Relaxed structures from a DFT study of Na on Hf's site in HfZrO4 (P21)

They can include metastable forms and reference structures, such as a clean host or a free molecule. Learned potentials proposed many of the starting structures, and made any amorphous part.

A periodic cell (Hf15NaO64Zr16, charge +3), relaxed in DD-RSH-CAM:
96
Lattice="-0.0046 0 10.5321 10.0993 0 5.2652 -0.0023 10.1551 5.266" pbc="T T T"
Zr 1.05 2.637 2.585
O 2.349 0.91 2.908
O 2.787 3.397 3.457
O 0.104 1.266 3.946
O 5.209 1.254 3.851
O 0.203 6.302 3.856
O 0.128 3.804 4.094
O 2.679 0.814 4.299
O 7.919 0.74 4.57
Hf 3.902 2.619 5.115
Hf 1.199 5.074 5.439
O 7.245 3.213 6.028
O 2.258 3.368 6.062
O 4.814 1.204 6.38
O 4.937 6.261 6.372
O 9.839 1.375 6.685
O 4.891 3.74 6.711
O 7.275 5.802 7.147
O 2.252 5.978 7.081
O 7.15 0.673 7.211
O 2.188 0.753 7.159
Zr 6.299 7.503 7.721
Zr 1.136 2.55 7.759
Zr 6.253 2.475 7.752
Zr 1.068 7.536 7.881
Zr 3.82 5.032 8.005
Zr 4.09 10.025 8.029
Zr 8.914 5.093 8.089
O 2.842 8.373 8.464
O 7.868 3.313 8.641
O 7.84 8.355 8.616
O 2.82 3.242 8.718
O 0.07 1.352 9.023
O 5.155 6.305 9.01
O 4.913 1.217 9.12
O 0.119 6.315 9.148
O 5.237 3.802 9.337
O 5.216 8.843 9.291
O 0.161 3.821 9.354
O 0.139 8.873 9.37
O 7.791 0.813 9.742
O 2.781 5.822 9.745
O 7.874 5.882 9.779
O 3.006 0.381 10.153
Hf 3.832 7.539 10.307
Hf 8.873 2.529 10.384
Hf 3.93 2.681 10.439
Hf 8.983 7.616 10.352
Na 0.755 0.058 10.614
Hf 1.146 5.057 10.73
Hf 6.258 5.075 10.672
Hf 6.263 10.133 10.676
Hf 1.021 10.124 10.763
O 7.319 8.393 11.241
O 2.186 3.195 11.346
O 7.223 3.289 11.283
O 2.256 8.454 11.259
O 4.888 6.33 11.63
O 4.822 1.246 11.72
O 9.94 6.311 11.741
O 9.852 1.262 11.755
O 4.909 8.823 11.861
O 4.865 3.798 11.96
O 9.927 3.796 11.962
O 10.045 8.792 12.015
O 7.169 0.704 12.434
O 2.201 5.84 12.398
O 7.247 5.803 12.413
Zr 6.324 7.603 12.918
Zr 6.246 2.518 13.014
Zr 1.139 7.63 13.017
Zr 3.879 10 13.107
Zr 8.878 5.028 13.327
Zr 3.808 5.052 13.291
Zr 8.949 10.142 13.294
O 7.861 3.293 13.934
O 7.939 8.324 13.873
O 2.849 8.358 13.942
O 5.234 6.321 14.273
O 0.101 8.792 14.46
O 5.292 8.872 14.464
O 5.205 3.804 14.601
O 2.837 5.898 15.037
O 7.875 5.818 15.069
Hf 4.082 7.465 15.441
Hf 8.861 7.588 15.641
Hf 8.964 2.493 15.659
Hf 6.238 10.138 15.915
Hf 6.294 4.968 15.957
O 2.979 9.681 16.274
O 7.189 8.366 16.495
O 9.928 6.38 17.012
O 4.816 8.812 17.061
O 9.913 3.879 17.234
O 9.884 8.891 17.181
Zr 8.897 10.143 18.616

A periodic cell (Hf15NaO64Zr16, charge +3), relaxed in HSE06:
96
Lattice="-0.0046 0 10.5321 10.0993 0 5.2652 -0.0023 10.1551 5.266" pbc="T T T"
Zr 1.053 2.64 2.572
O 2.349 0.888 2.881
O 2.808 3.383 3.43
O 5.227 1.258 3.847
O 0.228 6.309 3.869
O 0.125 1.274 3.955
O 0.144 3.816 4.073
O 2.688 0.801 4.287
O 7.956 0.708 4.594
Hf 3.91 2.622 5.098
Hf 1.206 5.085 5.433
O 7.232 3.183 6.002
O 2.251 3.358 6.031
O 4.808 1.2 6.362
O 4.929 6.243 6.392
O 9.805 1.393 6.706
O 4.886 3.733 6.699
O 2.259 5.989 7.075
O 7.13 0.635 7.231
O 2.187 0.759 7.167
O 7.266 5.782 7.153
Zr 1.139 2.562 7.747
Zr 6.288 7.52 7.704
Zr 6.245 2.464 7.755
Zr 1.079 7.55 7.879
Zr 3.842 5.046 8.001
Zr 4.12 10.016 8.029
Zr 8.925 5.103 8.083
O 2.866 8.358 8.495
O 7.888 3.289 8.615
O 7.866 8.32 8.599
O 2.834 3.254 8.695
O 0.065 1.371 9.007
O 5.186 6.308 9.037
O 4.906 1.231 9.09
O 0.153 6.324 9.162
O 0.179 3.834 9.335
O 5.26 3.808 9.316
O 5.248 8.842 9.295
O 0.16 8.884 9.373
O 7.8 0.795 9.758
O 2.808 5.812 9.758
O 7.907 5.845 9.798
O 2.746 0.481 10.268
Hf 3.843 7.549 10.31
Hf 8.988 7.608 10.343
Hf 8.881 2.542 10.368
Hf 3.944 2.694 10.411
Na 0.581 0.068 10.608
Hf 1.157 5.066 10.728
Hf 6.259 5.082 10.668
Hf 6.276 10.136 10.677
Hf 1.03 10.141 10.77
O 7.312 8.366 11.226
O 2.183 3.182 11.321
O 7.208 3.261 11.258
O 2.275 8.46 11.293
O 4.784 1.23 11.689
O 4.884 6.33 11.659
O 9.836 1.262 11.751
O 9.936 6.309 11.757
O 4.862 3.8 11.94
O 9.92 3.8 11.938
O 4.912 8.819 11.856
O 10.029 8.788 12.018
O 2.206 5.841 12.406
O 7.237 5.774 12.426
O 7.129 0.67 12.456
Zr 6.334 7.602 12.916
Zr 6.25 2.529 13.002
Zr 1.157 7.646 13.026
Zr 3.899 10.011 13.096
Zr 8.9 5.043 13.326
Zr 3.828 5.061 13.293
Zr 8.947 10.148 13.315
O 7.88 3.271 13.91
O 7.97 8.289 13.861
O 2.849 8.409 14.018
O 5.273 6.321 14.306
O 0.103 8.793 14.445
O 5.311 8.874 14.458
O 5.222 3.806 14.582
O 2.861 5.896 15.036
O 7.915 5.784 15.088
Hf 4.109 7.467 15.46
Hf 8.964 2.52 15.649
Hf 8.882 7.59 15.646
Hf 6.221 10.133 15.914
Hf 6.302 4.966 15.961
O 2.695 9.759 16.352
O 7.205 8.354 16.472
O 9.933 6.384 17.028
O 4.835 8.778 17.091
O 9.908 3.883 17.207
O 9.894 8.892 17.176
Zr 8.89 10.145 18.599

A periodic cell (Hf15NaO64Zr16, charge +3), relaxed in DD-RSH-CAM:
96
Lattice="-0.0046 0 10.5321 10.0993 0 5.2652 -0.0023 10.1551 5.266" pbc="T T T"
Zr 1.056 2.631 2.586
O 2.373 0.908 2.914
O 2.793 3.405 3.458
O 5.227 1.253 3.834
O 0.215 6.286 3.852
O 0.116 1.254 3.951
O 0.142 3.795 4.087
O 2.697 0.818 4.309
O 7.948 0.725 4.577
Hf 3.914 2.62 5.112
Hf 1.212 5.081 5.428
O 7.253 3.196 6.023
O 2.277 3.387 6.061
O 4.825 1.19 6.355
O 4.952 6.229 6.362
O 9.813 1.391 6.704
O 4.899 3.72 6.713
O 7.293 5.8 7.135
O 2.272 6.007 7.06
O 7.147 0.648 7.214
O 2.202 0.776 7.16
Zr 6.292 7.511 7.701
Zr 6.25 2.454 7.761
Zr 1.141 2.555 7.751
Zr 1.074 7.536 7.885
Zr 3.829 5.039 7.988
Zr 4.119 10.002 8.034
Zr 8.92 5.085 8.077
O 2.842 8.379 8.495
O 7.877 3.3 8.631
O 7.835 8.35 8.611
O 2.819 3.271 8.713
O 0.061 1.359 9
O 5.16 6.31 9.002
O 4.888 1.234 9.076
O 0.134 6.31 9.143
O 0.166 3.822 9.349
O 5.253 3.811 9.327
O 5.229 8.841 9.304
O 0.155 8.865 9.383
O 7.779 0.816 9.746
O 2.786 5.832 9.736
O 7.886 5.864 9.775
O 2.687 0.487 10.275
Hf 3.842 7.539 10.308
Hf 8.973 7.591 10.342
Hf 8.876 2.526 10.376
Hf 3.949 2.695 10.415
Na 0.538 0.043 10.602
Hf 1.163 5.053 10.724
Hf 6.265 5.077 10.668
Hf 6.284 10.126 10.668
Hf 1.037 10.125 10.768
O 7.324 8.376 11.235
O 2.202 3.2 11.343
O 7.229 3.286 11.277
O 2.294 8.475 11.302
O 4.898 6.323 11.628
O 4.79 1.214 11.683
O 9.85 1.253 11.746
O 9.948 6.304 11.739
O 4.931 8.814 11.866
O 4.873 3.791 11.953
O 9.934 3.793 11.951
O 10.026 8.78 12.034
O 7.155 0.702 12.437
O 7.261 5.797 12.407
O 2.224 5.856 12.39
Zr 6.344 7.598 12.917
Zr 6.254 2.52 13.007
Zr 1.159 7.636 13.033
Zr 3.901 10.004 13.08
Zr 8.894 5.028 13.32
Zr 3.819 5.05 13.288
Zr 8.946 10.138 13.31
O 7.861 3.292 13.928
O 7.951 8.314 13.877
O 2.842 8.426 14.025
O 5.249 6.325 14.27
O 0.087 8.768 14.448
O 5.304 8.872 14.467
O 5.214 3.805 14.596
O 2.847 5.913 15.018
O 7.892 5.807 15.064
Hf 4.114 7.457 15.455
Hf 8.879 7.578 15.646
Hf 8.964 2.505 15.651
Hf 6.224 10.121 15.917
Hf 6.319 4.949 15.96
O 2.675 9.793 16.354
O 7.225 8.374 16.486
O 9.951 6.379 17.012
O 4.848 8.768 17.107
O 9.928 3.879 17.226
O 9.911 8.886 17.187
Zr 8.888 10.133 18.594
